Relaxed point defects in AgCuIn2Sn2S8 (C2221)

Each is one defect in a periodic cell, named by the atoms that it adds and removes. Nearby atoms may have rearranged, and its site needn't be the most stable one. Unless it was free, the lattice is the bulk crystal's, which may come from another functional.

Cu in place of one Sn atom (Ag4Cu5In8S32Sn7, charge -3), relaxed in r2SCAN+rVV10:
56
Lattice="10.6359 0 0 0 -10.6409 0 5.318 -5.3205 -10.6118" pbc="T T T"
Ag 7.98 -10.628 -10.6
S 9.309 -6.591 -9.362
S 6.717 -14.65 -9.283
Sn 9.301 -14.627 -9.284
In 11.922 -11.913 -9.303
S 14.603 -11.907 -9.344
S 12.031 -9.3 -9.326
Sn 14.611 -9.295 -9.289
In 6.668 -6.656 -9.294
S 11.867 -14.557 -9.186
S 9.354 -12.097 -9.175
S 6.534 -9.262 -9.154
S 14.703 -6.761 -9.224
Cu 5.37 -13.189 -7.97
Cu 10.613 -7.955 -7.96
S 11.852 -12.079 -6.717
S 4.049 -9.262 -6.732
S 6.573 -6.803 -6.709
S 3.928 -3.994 -6.676
S 9.404 -3.987 -6.723
S 9.25 -9.328 -6.627
In 4.004 -6.636 -6.615
S 11.972 -6.599 -6.597
Sn 11.98 -3.963 -6.625
In 9.223 -11.992 -6.504
S 6.631 -11.918 -6.517
Sn 6.647 -9.377 -6.545
Ag 13.25 -10.691 -5.257
Ag 7.92 -5.372 -5.237
Cu 6.609 -11.973 -4.001
S 6.637 -9.382 -4.024
Sn 11.978 -6.658 -3.977
S 3.921 -6.604 -3.982
S 12.011 -4.051 -4.027
In 4.095 -3.93 -4.015
S 6.61 -3.775 -3.963
S 4.126 -12.014 -3.904
S 9.242 -11.982 -3.95
In 9.226 -9.439 -3.932
S 11.86 -9.183 -3.912
S 9.412 -6.753 -3.878
Cu 5.372 -7.969 -2.696
Cu 10.702 -2.636 -2.699
S 6.553 -1.358 -1.583
S 1.225 -6.709 -1.411
S 4.074 -3.88 -1.382
In 6.685 -3.914 -1.437
Sn 4.058 -1.327 -1.423
In 1.335 -9.337 -1.325
S 4 -9.315 -1.284
S 9.372 -9.196 -1.316
Sn 9.283 -6.656 -1.337
S 6.707 -6.596 -1.316
S 9.353 -4.027 -1.291
S 1.43 -1.309 -1.302
Ag 7.864 -0.096 -0.006

Cu in place of one Sn atom (Ag4Cu5In8S32Sn7, charge -2, atomic moments summing to 0.8 μB), loosely relaxed in r2SCAN+rVV10:
56
Lattice="10.6359 0 0 0 -10.6409 0 5.318 -5.3205 -10.6118" pbc="T T T"
S 9.326 -6.575 -9.37
S 6.719 -14.65 -9.269
Sn 9.298 -14.616 -9.282
In 11.913 -11.918 -9.312
S 14.611 -11.903 -9.337
S 12.037 -9.297 -9.333
Sn 14.615 -9.294 -9.277
In 6.676 -6.662 -9.286
S 11.863 -14.562 -9.205
S 9.34 -12.093 -9.171
S 14.704 -6.763 -9.234
S 6.537 -9.276 -9.147
Cu 10.614 -7.945 -7.96
Cu 5.354 -13.207 -7.929
S 11.871 -12.096 -6.732
S 4.064 -9.258 -6.726
S 6.583 -6.8 -6.691
S 3.921 -4.007 -6.663
S 9.42 -3.992 -6.731
Sn 6.653 -9.366 -6.558
S 9.245 -9.335 -6.624
In 4.007 -6.638 -6.62
S 11.97 -6.607 -6.59
Sn 11.983 -3.975 -6.641
In 9.26 -12 -6.498
S 6.629 -11.937 -6.464
Ag 13.233 -10.664 -5.288
Ag 7.928 -5.327 -5.244
Cu 6.595 -11.956 -3.993
S 9.3 -11.963 -3.961
S 6.645 -9.437 -4.02
Sn 11.982 -6.654 -3.98
S 3.939 -6.619 -3.988
S 11.991 -4.056 -4.043
In 4.06 -3.938 -4.008
S 6.599 -3.736 -3.96
S 4.038 -12.027 -3.894
In 9.265 -9.431 -3.937
S 11.876 -9.164 -3.907
S 9.403 -6.738 -3.871
Cu 5.38 -8.013 -2.695
Cu 10.707 -2.644 -2.691
S 6.547 -1.355 -1.603
S 1.226 -6.702 -1.424
S 4.077 -3.866 -1.386
In 6.68 -3.926 -1.421
Sn 4.015 -1.321 -1.423
In 1.328 -9.332 -1.316
S 3.986 -9.321 -1.272
S 9.377 -9.187 -1.328
Sn 9.291 -6.658 -1.337
S 6.711 -6.6 -1.34
S 9.346 -4.038 -1.274
S 1.412 -1.311 -1.293
Ag 2.657 -5.305 -0.009
Ag 7.883 -0.078 -0.041

Cu in place of one In atom (Ag4Cu5In7S32Sn8, charge -2), loosely relaxed in r2SCAN+rVV10:
56
Lattice="10.6359 0 0 0 -10.6409 0 5.318 -5.3205 -10.6118" pbc="T T T"
Ag 13.335 -15.902 -10.603
S 14.628 -11.93 -9.356
S 6.692 -14.64 -9.319
Sn 9.262 -14.59 -9.298
In 11.967 -11.951 -9.295
S 12.047 -9.327 -9.289
Sn 14.641 -9.33 -9.289
In 6.641 -6.631 -9.301
S 9.295 -6.579 -9.346
S 11.841 -14.569 -9.187
S 9.381 -12.066 -9.192
S 6.561 -9.248 -9.164
S 14.695 -6.786 -9.232
Cu 10.592 -7.974 -7.962
Cu 5.333 -13.247 -7.936
S 11.951 -12.075 -6.684
S 4.143 -9.257 -6.736
S 6.593 -6.719 -6.694
S 9.402 -3.878 -6.743
S 6.675 -11.903 -6.576
Sn 6.748 -9.263 -6.574
S 9.27 -9.282 -6.583
In 4.003 -6.646 -6.625
S 11.969 -6.595 -6.627
S 3.926 -4.008 -6.635
Sn 11.966 -3.971 -6.63
In 9.363 -11.857 -6.543
Ag 8.067 -5.291 -5.256
Ag 2.699 -10.552 -5.236
Sn 6.739 -11.92 -3.961
S 6.735 -9.344 -4.018
S 11.73 -9.241 -3.965
Sn 11.9 -6.75 -4.021
S 3.884 -6.638 -4.002
S 11.976 -4.083 -4.047
In 3.995 -4.011 -3.987
S 4.127 -12.024 -3.883
S 9.271 -11.88 -3.947
Cu 9.277 -9.325 -3.927
S 9.368 -6.834 -3.909
S 6.581 -3.845 -3.92
Cu 5.304 -8.052 -2.709
Cu 10.588 -2.723 -2.71
S 9.344 -9.222 -1.486
S 1.223 -6.725 -1.455
In 1.256 -9.368 -1.406
Sn 9.272 -6.733 -1.394
S 4.066 -3.868 -1.382
S 6.549 -1.38 -1.397
S 3.955 -9.352 -1.301
S 6.674 -6.645 -1.333
S 9.307 -4.08 -1.287
In 6.659 -4.011 -1.332
S 1.386 -1.36 -1.342
Sn 3.977 -1.326 -1.344
Ag 2.632 -5.336 -0.022

Cu in place of one In atom (Ag4Cu5In7S32Sn8, charge -1, atomic moments summing to 0.8 μB), relaxed in r2SCAN+rVV10:
56
Lattice="10.6359 0 0 0 -10.6409 0 5.318 -5.3205 -10.6118" pbc="T T T"
Ag 13.316 -15.924 -10.594
S 9.298 -6.566 -9.358
S 6.699 -14.641 -9.313
Sn 9.265 -14.581 -9.289
In 11.962 -11.951 -9.295
S 14.628 -11.925 -9.348
S 12.058 -9.325 -9.292
Sn 14.645 -9.331 -9.279
In 6.642 -6.636 -9.297
S 11.837 -14.573 -9.184
S 9.377 -12.064 -9.21
S 6.56 -9.259 -9.175
S 14.698 -6.792 -9.227
Cu 10.593 -7.963 -7.978
Cu 5.341 -13.242 -7.93
S 11.938 -12.083 -6.695
S 4.138 -9.259 -6.715
S 6.584 -6.737 -6.694
S 9.411 -3.888 -6.734
S 6.672 -11.901 -6.563
In 9.357 -11.868 -6.572
Sn 6.745 -9.272 -6.607
S 9.266 -9.291 -6.627
In 3.993 -6.648 -6.624
S 11.952 -6.598 -6.616
S 3.931 -4.01 -6.639
Sn 11.97 -3.974 -6.633
Ag 2.647 -10.565 -5.25
Ag 8.046 -5.304 -5.275
Sn 6.736 -11.942 -3.959
S 9.278 -11.866 -3.96
S 6.814 -9.331 -4.008
S 11.668 -9.243 -3.968
S 3.897 -6.673 -3.991
Sn 11.911 -6.721 -4.02
S 11.96 -4.074 -4.044
In 3.99 -4.015 -3.995
S 4.123 -12.005 -3.887
Cu 9.276 -9.293 -3.95
S 9.373 -6.812 -3.905
S 6.578 -3.852 -3.923
Cu 5.36 -8.064 -2.689
Cu 10.597 -2.695 -2.7
S 1.219 -6.733 -1.465
In 1.25 -9.362 -1.371
S 9.347 -9.214 -1.432
Sn 9.279 -6.726 -1.367
S 4.067 -3.868 -1.395
S 6.55 -1.385 -1.404
S 3.954 -9.359 -1.298
S 6.694 -6.645 -1.323
S 9.316 -4.077 -1.279
In 6.664 -4.013 -1.328
S 1.391 -1.341 -1.335
Sn 3.977 -1.328 -1.348
Ag 2.626 -5.341 -0.041

Sn in place of one S atom (Ag4Cu4In8S31Sn9, charge -2), loosely relaxed in r2SCAN+rVV10:
56
Lattice="10.6359 0 0 0 -10.6409 0 5.318 -5.3205 -10.6118" pbc="T T T"
S 14.589 -11.921 -9.378
S 6.703 -14.695 -9.325
Sn 9.326 -14.609 -9.28
S 9.434 -12.102 -9.316
In 11.962 -11.94 -9.311
S 12.043 -9.295 -9.309
Sn 14.627 -9.258 -9.277
S 6.521 -9.198 -9.279
In 6.646 -6.65 -9.313
S 9.332 -6.585 -9.348
S 11.884 -14.579 -9.193
S 14.684 -6.733 -9.232
Cu 5.084 -13.479 -8.172
Cu 10.697 -7.886 -7.964
Sn 6.595 -12.092 -6.752
S 3.982 -9.203 -6.759
S 9.454 -4.034 -6.751
S 11.884 -12.121 -6.713
S 6.558 -6.798 -6.718
In 9.348 -11.887 -6.551
Sn 6.708 -9.307 -6.58
S 9.375 -9.2 -6.598
In 3.976 -6.654 -6.612
S 11.981 -6.601 -6.567
S 3.891 -4.04 -6.633
Sn 11.966 -4.021 -6.634
Ag 13.268 -10.657 -5.326
Ag 7.957 -5.36 -5.325
Sn 6.7 -11.922 -3.982
In 9.307 -9.318 -3.983
Sn 11.99 -6.652 -3.964
S 3.92 -6.627 -3.952
S 11.983 -4.05 -4.011
S 6.692 -9.225 -3.914
S 11.912 -9.174 -3.903
S 9.431 -6.68 -3.869
In 4.016 -3.99 -3.948
S 6.57 -3.957 -3.862
S 3.989 -12.037 -3.82
S 9.357 -11.914 -3.839
Cu 5.302 -7.967 -2.573
Cu 10.685 -2.706 -2.601
S 6.53 -1.387 -1.465
S 9.397 -9.169 -1.375
S 1.216 -6.716 -1.426
S 3.988 -9.363 -1.265
In 1.334 -9.339 -1.332
S 6.703 -6.624 -1.306
Sn 9.276 -6.646 -1.339
In 6.652 -4.01 -1.323
S 9.307 -4.033 -1.275
S 4.068 -3.865 -1.349
S 1.395 -1.314 -1.311
Sn 3.957 -1.339 -1.331
Ag 7.956 -10.645 -0.057
Ag 2.632 -5.333 -0.018

Sn in place of one S atom (Ag4Cu4In8S31Sn9, charge -1, atomic moments summing to 0.6 μB), loosely relaxed in r2SCAN+rVV10:
56
Lattice="10.6359 0 0 0 -10.6409 0 5.318 -5.3205 -10.6118" pbc="T T T"
S 14.582 -11.921 -9.389
S 6.696 -14.709 -9.349
Sn 9.298 -14.611 -9.261
In 11.954 -11.943 -9.317
S 12.046 -9.306 -9.303
Sn 14.625 -9.256 -9.283
S 6.519 -9.198 -9.282
In 6.636 -6.655 -9.333
S 9.328 -6.58 -9.328
S 11.852 -14.573 -9.179
S 9.386 -12.079 -9.218
S 14.675 -6.734 -9.224
Cu 5.048 -13.54 -8.232
Cu 10.702 -7.913 -7.964
Sn 6.517 -12.097 -6.784
S 4.027 -9.228 -6.757
S 11.972 -12.113 -6.716
S 6.579 -6.795 -6.726
S 9.424 -3.931 -6.715
Sn 6.732 -9.298 -6.6
S 9.377 -9.236 -6.597
In 3.986 -6.666 -6.607
S 11.969 -6.595 -6.572
S 3.896 -4.055 -6.63
Sn 11.976 -4.013 -6.623
In 9.469 -11.857 -6.54
Ag 2.658 -10.624 -5.29
Ag 7.968 -5.34 -5.332
Sn 6.684 -11.954 -3.989
In 9.29 -9.298 -3.954
S 3.919 -6.64 -3.955
Sn 11.987 -6.649 -3.966
S 11.983 -4.045 -4.015
S 9.35 -11.919 -3.913
S 6.684 -9.248 -3.933
S 11.894 -9.17 -3.912
S 9.426 -6.67 -3.873
In 4.012 -4.003 -3.936
S 6.566 -3.965 -3.855
S 4.009 -12.04 -3.821
Cu 5.305 -7.983 -2.581
Cu 10.674 -2.696 -2.627
S 6.544 -1.385 -1.467
S 9.389 -9.169 -1.362
S 1.219 -6.713 -1.426
In 1.333 -9.34 -1.348
S 6.702 -6.638 -1.303
Sn 9.283 -6.642 -1.344
In 6.649 -4.014 -1.317
S 9.304 -4.03 -1.278
S 4.068 -3.863 -1.339
S 1.396 -1.316 -1.334
Sn 3.967 -1.335 -1.32
S 3.984 -9.352 -1.243
Ag 7.938 -10.63 -0.035
Ag 2.641 -5.336 -0.01

Sn in place of one S atom (Ag4Cu4In8S31Sn9, charge -3, atomic moments summing to 0.7 μB), loosely relaxed in r2SCAN+rVV10:
56
Lattice="10.6359 0 0 0 -10.6409 0 5.318 -5.3205 -10.6118" pbc="T T T"
S 14.579 -11.955 -9.367
S 6.658 -14.693 -9.323
Sn 9.325 -14.611 -9.288
S 9.445 -12.067 -9.309
In 11.963 -11.938 -9.306
S 12.019 -9.298 -9.308
Sn 14.626 -9.261 -9.285
S 6.545 -9.19 -9.275
In 6.662 -6.646 -9.305
S 9.334 -6.645 -9.327
S 11.915 -14.573 -9.184
S 14.696 -6.719 -9.225
Cu 5.019 -13.55 -8.197
Cu 10.684 -7.939 -7.962
Sn 6.558 -12.128 -6.774
S 11.878 -12.12 -6.7
S 3.983 -9.199 -6.735
S 6.558 -6.808 -6.703
S 9.462 -4.03 -6.71
In 9.323 -11.908 -6.573
Sn 6.692 -9.332 -6.589
S 9.365 -9.219 -6.582
In 3.968 -6.663 -6.616
S 11.966 -6.618 -6.567
S 3.872 -4.056 -6.607
Sn 11.954 -4.028 -6.633
Ag 13.269 -10.655 -5.309
Ag 7.962 -5.363 -5.308
Sn 6.7 -11.925 -3.993
In 9.307 -9.317 -3.982
Sn 11.99 -6.651 -3.961
S 3.919 -6.611 -3.96
S 11.988 -4.048 -4.005
S 9.358 -11.913 -3.854
S 6.695 -9.222 -3.916
S 11.91 -9.172 -3.898
S 9.434 -6.68 -3.865
In 4.012 -3.975 -3.944
S 6.569 -3.958 -3.86
S 3.995 -12.027 -3.812
Cu 5.301 -7.946 -2.612
Cu 10.69 -2.694 -2.627
S 6.554 -1.374 -1.465
S 9.405 -9.156 -1.385
S 1.235 -6.7 -1.417
S 4.082 -3.849 -1.362
In 1.344 -9.328 -1.321
S 3.983 -9.34 -1.33
S 6.706 -6.619 -1.311
Sn 9.287 -6.626 -1.33
In 6.662 -4.002 -1.316
S 9.307 -4.016 -1.324
S 1.395 -1.306 -1.31
Sn 3.969 -1.314 -1.314
Ag 7.992 -10.626 -0.051
Ag 2.669 -5.3 -0.015

Sn in place of one Ag atom (Ag3Cu4In8S32Sn9, charge +3), loosely relaxed in r2SCAN+rVV10:
56
Lattice="10.6359 0 0 0 -10.6409 0 5.318 -5.3205 -10.6118" pbc="T T T"
S 14.601 -11.935 -9.351
S 6.678 -14.646 -9.299
Sn 9.221 -14.635 -9.309
S 9.405 -12.127 -9.277
In 11.961 -11.884 -9.298
Sn 14.589 -9.364 -9.289
S 12.037 -9.282 -9.29
In 6.707 -6.609 -9.286
S 9.338 -6.581 -9.34
S 11.927 -14.602 -9.209
S 6.494 -9.203 -9.229
S 14.652 -6.688 -9.227
Cu 5.282 -13.279 -7.953
Cu 10.671 -7.91 -7.921
S 4.068 -9.205 -6.766
S 9.463 -3.953 -6.785
S 11.923 -12.114 -6.725
In 9.328 -11.961 -6.68
S 6.65 -11.909 -6.661
Sn 6.646 -9.279 -6.681
S 9.23 -9.325 -6.716
S 6.557 -6.738 -6.716
S 3.934 -4.001 -6.579
In 4 -6.611 -6.479
S 11.99 -6.586 -6.537
Sn 12.012 -3.986 -6.508
Ag 2.688 -10.648 -5.319
Ag 8.012 -5.303 -5.323
Sn 6.683 -11.971 -4.117
S 6.667 -9.373 -4.079
In 9.312 -9.346 -4.129
S 9.243 -11.954 -4.033
S 11.974 -4.054 -3.965
S 11.869 -9.221 -3.897
S 9.38 -6.749 -3.853
Sn 11.96 -6.681 -3.937
S 3.909 -6.629 -3.895
In 4.009 -3.995 -3.931
S 6.602 -3.844 -3.897
S 4.13 -12.003 -3.841
Cu 5.352 -8.047 -2.667
Cu 10.601 -2.675 -2.66
S 9.336 -9.255 -1.381
S 1.177 -6.758 -1.389
S 6.59 -1.357 -1.42
In 1.385 -9.353 -1.326
S 4.017 -9.377 -1.285
S 6.718 -6.67 -1.327
Sn 9.273 -6.586 -1.329
In 6.649 -4.069 -1.322
S 9.289 -4.012 -1.271
S 4.091 -3.832 -1.333
S 1.352 -1.317 -1.317
Sn 3.893 -1.325 -1.315
Sn 7.963 -10.647 -0.016
Ag 2.624 -5.32 -0.023

Sn in place of one Ag atom (Ag3Cu4In8S32Sn9, charge +1), loosely relaxed in r2SCAN+rVV10:
56
Lattice="10.6359 0 0 0 -10.6409 0 5.318 -5.3205 -10.6118" pbc="T T T"
Sn 13.666 -15.593 -10.276
S 14.557 -12.055 -9.388
In 11.845 -11.964 -9.361
S 6.567 -14.706 -9.329
S 12.014 -9.37 -9.26
In 6.632 -6.743 -9.34
S 9.262 -6.606 -9.305
Sn 9.077 -14.603 -9.234
S 11.61 -14.608 -9.21
S 9.273 -12.082 -9.234
Sn 14.614 -9.527 -9.22
S 6.536 -9.351 -9.185
S 14.656 -7.016 -9.24
Cu 10.64 -7.941 -7.993
Cu 5.266 -13.308 -7.915
S 11.877 -12.12 -6.746
S 4.069 -9.306 -6.685
S 9.219 -9.341 -6.731
S 6.549 -6.789 -6.734
S 9.353 -3.951 -6.693
In 9.275 -11.986 -6.636
Sn 6.623 -9.336 -6.638
In 3.985 -6.672 -6.583
S 11.969 -6.599 -6.595
S 3.885 -4.036 -6.62
Sn 11.931 -3.993 -6.602
S 6.623 -11.942 -6.549
Ag 2.685 -10.779 -5.286
Ag 7.868 -5.297 -5.281
In 9.405 -9.253 -4.226
S 6.699 -9.316 -4.058
S 9.3 -11.915 -4.008
S 11.968 -9.162 -3.994
S 3.955 -6.592 -3.955
S 9.442 -6.64 -3.952
Sn 12.021 -6.624 -3.971
In 4.044 -3.951 -3.96
S 12.009 -4.013 -4.016
Sn 6.753 -11.894 -3.924
S 4.19 -11.971 -3.787
S 6.625 -3.78 -3.83
Cu 5.312 -8.039 -2.669
Cu 10.616 -2.71 -2.668
S 9.38 -9.181 -1.678
In 1.348 -9.359 -1.414
S 1.211 -6.723 -1.43
S 6.7 -6.614 -1.366
Sn 9.271 -6.619 -1.426
S 4.157 -3.782 -1.354
S 3.958 -9.329 -1.271
S 9.337 -4.065 -1.265
In 6.724 -3.918 -1.25
S 1.413 -1.332 -1.349
Sn 4.034 -1.263 -1.257
S 6.733 -1.188 -1.266
Ag 2.693 -5.249 -0.107

Sn in place of one Ag atom (Ag3Cu4In8S32Sn9, charge +2, atomic moments summing to 0.7 μB), loosely relaxed in r2SCAN+rVV10:
56
Lattice="10.6359 0 0 0 -10.6409 0 5.318 -5.3205 -10.6118" pbc="T T T"
Sn 13.378 -15.88 -10.563
S 14.59 -11.982 -9.367
S 6.637 -14.666 -9.312
Sn 9.177 -14.612 -9.278
S 9.365 -12.089 -9.258
In 11.93 -11.909 -9.31
Sn 14.605 -9.415 -9.251
S 12.021 -9.312 -9.285
In 6.687 -6.648 -9.292
S 9.317 -6.594 -9.328
S 11.802 -14.601 -9.209
S 6.532 -9.248 -9.208
S 14.662 -6.82 -9.225
Cu 5.268 -13.304 -7.946
Cu 10.65 -7.934 -7.949
S 11.914 -12.113 -6.723
In 9.318 -11.965 -6.666
Sn 6.644 -9.292 -6.665
S 9.23 -9.331 -6.709
S 4.076 -9.241 -6.709
S 6.555 -6.75 -6.71
S 9.427 -3.945 -6.735
S 6.639 -11.924 -6.631
S 11.975 -6.593 -6.557
S 3.911 -4.019 -6.599
In 3.992 -6.639 -6.512
Sn 11.98 -3.988 -6.541
Ag 2.691 -10.683 -5.292
Ag 7.982 -5.295 -5.301
In 9.332 -9.32 -4.151
Sn 6.698 -11.958 -4.071
S 6.673 -9.361 -4.066
S 9.259 -11.945 -4.021
Sn 11.979 -6.665 -3.951
S 11.983 -4.041 -3.984
S 11.895 -9.202 -3.928
S 9.403 -6.713 -3.888
S 3.925 -6.621 -3.914
In 4.013 -3.989 -3.948
S 6.6 -3.829 -3.886
S 4.146 -12.005 -3.83
Cu 5.342 -8.047 -2.666
Cu 10.607 -2.687 -2.667
S 9.363 -9.202 -1.5
In 1.375 -9.341 -1.353
S 1.201 -6.73 -1.402
Sn 9.282 -6.581 -1.362
S 4.109 -3.814 -1.354
S 6.631 -1.308 -1.386
S 3.997 -9.359 -1.288
S 6.717 -6.641 -1.335
In 6.668 -4.022 -1.304
S 9.303 -4.021 -1.274
S 1.375 -1.315 -1.325
Sn 3.935 -1.305 -1.299
Ag 2.66 -5.284 -0.04

Sn in place of one Cu atom (Ag4Cu3In8S32Sn9, charge +3), loosely relaxed in r2SCAN+rVV10:
56
Lattice="10.6359 0 0 0 -10.6409 0 5.318 -5.3205 -10.6118" pbc="T T T"
S 6.707 -14.67 -9.364
S 14.582 -11.919 -9.389
Sn 9.396 -14.622 -9.313
In 11.865 -11.942 -9.301
Sn 14.602 -9.206 -9.291
In 6.644 -6.729 -9.328
S 9.278 -6.561 -9.306
S 11.91 -14.559 -9.162
S 9.321 -12.105 -9.219
S 6.522 -9.303 -9.172
S 12.054 -9.342 -9.245
S 14.706 -6.719 -9.204
Sn 5.325 -13.29 -7.942
Cu 10.638 -7.926 -7.939
S 9.357 -3.913 -6.76
S 11.943 -12.099 -6.694
S 4.114 -9.293 -6.742
S 9.224 -9.333 -6.67
S 6.567 -6.709 -6.717
In 9.401 -11.937 -6.611
Sn 6.672 -9.194 -6.622
In 3.99 -6.72 -6.593
S 11.99 -6.562 -6.611
S 3.912 -4.03 -6.561
Sn 11.872 -3.977 -6.61
S 6.695 -11.895 -6.516
Ag 2.741 -10.693 -5.287
Ag 7.941 -5.258 -5.297
S 9.23 -11.961 -3.989
S 6.648 -9.38 -4.044
In 9.308 -9.332 -4.036
S 11.893 -9.186 -4.036
S 9.413 -6.701 -3.982
Sn 11.989 -6.652 -4.019
S 3.933 -6.628 -3.981
S 11.991 -4.032 -4.041
S 6.567 -3.861 -3.855
S 4.114 -12.051 -3.82
Sn 6.672 -11.983 -3.809
In 3.992 -4.029 -3.812
Cu 10.628 -2.701 -2.652
Cu 5.333 -8.024 -2.645
In 1.329 -9.355 -1.499
S 9.391 -9.187 -1.45
S 1.203 -6.737 -1.485
Sn 9.28 -6.669 -1.489
S 3.969 -9.356 -1.271
S 6.72 -6.653 -1.311
S 9.316 -4.068 -1.261
In 6.649 -4.019 -1.269
S 4.061 -3.868 -1.27
S 6.54 -1.388 -1.319
S 1.381 -1.317 -1.329
Sn 3.966 -1.337 -1.284
Ag 8.013 -10.585 -0.024
Ag 2.579 -5.374 -0.037

Sn in place of one Cu atom (Ag4Cu3In8S32Sn9, charge +1), loosely relaxed in r2SCAN+rVV10:
56
Lattice="10.6359 0 0 0 -10.6409 0 5.318 -5.3205 -10.6118" pbc="T T T"
Ag 7.904 -10.701 -10.589
S 7.021 -14.732 -9.419
Sn 9.525 -14.663 -9.371
S 14.542 -11.621 -9.443
In 11.934 -11.858 -9.273
S 12.009 -9.242 -9.272
Sn 14.568 -9.089 -9.348
In 6.738 -6.675 -9.303
S 9.385 -6.615 -9.34
S 9.402 -12.108 -9.242
S 6.525 -9.239 -9.194
S 14.752 -6.619 -9.176
S 12.013 -14.523 -9.116
Sn 5.108 -13.53 -8.142
Cu 10.595 -7.977 -7.941
S 4.086 -9.253 -6.765
S 9.391 -3.933 -6.782
S 11.903 -12.09 -6.666
S 6.573 -6.745 -6.69
In 9.322 -11.954 -6.646
S 6.626 -11.936 -6.598
Sn 6.647 -9.266 -6.649
S 9.21 -9.344 -6.648
S 11.935 -6.615 -6.58
In 3.975 -6.699 -6.528
Sn 11.889 -3.992 -6.522
S 3.785 -4.126 -6.273
Ag 2.739 -10.665 -5.294
Ag 7.974 -5.262 -5.304
S 6.648 -9.396 -4.07
Sn 6.644 -12.014 -3.956
S 9.217 -11.961 -4.011
In 9.287 -9.35 -3.993
S 11.876 -9.22 -3.973
Sn 11.951 -6.691 -3.996
S 11.892 -4.068 -3.953
S 3.903 -6.708 -3.906
S 9.382 -6.723 -3.931
S 6.534 -3.891 -3.888
S 4.089 -12.077 -3.845
In 3.921 -4.096 -3.735
Cu 5.377 -8.047 -2.678
Cu 10.602 -2.652 -2.671
S 1.2 -6.718 -1.453
In 1.379 -9.351 -1.419
S 9.415 -9.143 -1.388
Sn 9.267 -6.602 -1.418
S 6.559 -1.382 -1.425
S 4.067 -9.372 -1.339
S 6.705 -6.632 -1.33
In 6.654 -4 -1.307
S 9.298 -3.969 -1.327
S 1.409 -1.321 -1.337
Sn 3.995 -1.329 -1.321
S 4.064 -3.869 -1.245
Ag 7.984 -10.61 -0.065

Sn in place of one Cu atom (Ag4Cu3In8S32Sn9, charge +2, atomic moments summing to 0.7 μB), loosely relaxed in r2SCAN+rVV10:
56
Lattice="10.6359 0 0 0 -10.6409 0 5.318 -5.3205 -10.6118" pbc="T T T"
S 6.848 -14.722 -9.419
S 14.551 -11.79 -9.433
Sn 9.432 -14.636 -9.334
In 11.89 -11.912 -9.3
S 12.033 -9.3 -9.259
Sn 14.589 -9.175 -9.312
In 6.679 -6.715 -9.328
S 9.322 -6.584 -9.324
S 9.352 -12.105 -9.225
S 6.524 -9.282 -9.176
S 14.721 -6.688 -9.192
S 11.941 -14.547 -9.144
Sn 5.278 -13.356 -7.98
Cu 10.626 -7.937 -7.955
S 9.366 -3.918 -6.768
S 11.925 -12.097 -6.69
S 4.106 -9.279 -6.75
S 9.228 -9.323 -6.667
S 6.566 -6.715 -6.711
In 9.375 -11.936 -6.619
Sn 6.668 -9.21 -6.626
In 3.975 -6.716 -6.567
S 11.958 -6.589 -6.597
Sn 11.874 -3.987 -6.576
S 6.697 -11.871 -6.511
S 3.83 -4.09 -6.434
Ag 2.744 -10.691 -5.295
Ag 7.948 -5.255 -5.297
S 9.236 -11.957 -3.988
S 6.653 -9.371 -4.042
In 9.305 -9.335 -4.022
S 11.89 -9.202 -4.019
S 9.4 -6.709 -3.963
Sn 11.973 -6.671 -4.006
S 11.944 -4.053 -4.004
Sn 6.674 -11.983 -3.857
S 3.92 -6.664 -3.946
S 6.551 -3.864 -3.87
S 4.112 -12.062 -3.833
In 3.96 -4.056 -3.795
Cu 10.611 -2.698 -2.656
Cu 5.34 -8.038 -2.646
In 1.352 -9.363 -1.477
S 1.201 -6.735 -1.47
Sn 9.27 -6.641 -1.461
S 9.402 -9.167 -1.426
S 6.55 -1.385 -1.354
S 4.008 -9.371 -1.297
S 6.706 -6.644 -1.327
In 6.648 -4.013 -1.286
S 9.303 -4.029 -1.286
S 4.061 -3.874 -1.272
S 1.392 -1.333 -1.344
Sn 3.977 -1.341 -1.301
Ag 8.01 -10.586 -0.032
Ag 2.583 -5.376 -0.015

Sn in place of one In atom (Ag4Cu4In7S32Sn9, charge -1), relaxed in r2SCAN+rVV10:
56
Lattice="10.6359 0 0 0 -10.6409 0 5.318 -5.3205 -10.6118" pbc="T T T"
Ag 13.331 -15.911 -10.564
S 6.667 -14.636 -9.284
Sn 9.272 -14.608 -9.291
S 14.616 -11.958 -9.342
In 11.958 -11.949 -9.294
S 12.005 -9.326 -9.285
Sn 14.616 -9.314 -9.29
In 6.648 -6.629 -9.294
S 9.296 -6.609 -9.336
S 11.867 -14.56 -9.189
S 9.376 -12.064 -9.224
S 6.566 -9.246 -9.176
S 14.709 -6.757 -9.23
Cu 5.28 -13.294 -7.969
Cu 10.589 -7.989 -8.045
S 11.914 -12.079 -6.683
S 9.262 -9.316 -6.72
S 4.104 -9.239 -6.723
S 6.588 -6.752 -6.683
Sn 11.977 -3.972 -6.651
S 9.418 -3.917 -6.725
S 6.655 -11.916 -6.576
In 9.325 -11.948 -6.635
Sn 6.664 -9.287 -6.635
In 3.993 -6.628 -6.644
S 11.957 -6.598 -6.595
S 3.923 -4.002 -6.625
Ag 2.729 -10.625 -5.289
Ag 8.011 -5.269 -5.291
Sn 6.668 -11.98 -3.965
S 9.26 -12.043 -3.987
S 6.57 -9.363 -4.037
Sn 9.315 -9.338 -4.006
Sn 11.985 -6.66 -3.991
S 3.922 -6.63 -3.993
S 11.984 -4.052 -4.045
In 3.996 -4.007 -3.987
S 4.103 -12.038 -3.865
S 11.946 -9.195 -3.912
S 9.419 -6.66 -3.875
S 6.573 -3.867 -3.907
Cu 5.25 -8.05 -2.701
Cu 10.609 -2.771 -2.693
S 9.389 -9.187 -1.366
S 1.233 -6.703 -1.435
S 4.069 -3.862 -1.39
S 6.559 -1.364 -1.41
S 3.982 -9.36 -1.308
In 1.338 -9.33 -1.304
S 6.703 -6.642 -1.338
Sn 9.292 -6.648 -1.323
In 6.646 -4.001 -1.304
S 9.301 -4.042 -1.307
S 1.392 -1.328 -1.339
Sn 3.98 -1.331 -1.316
Ag 2.664 -5.293 -0.006
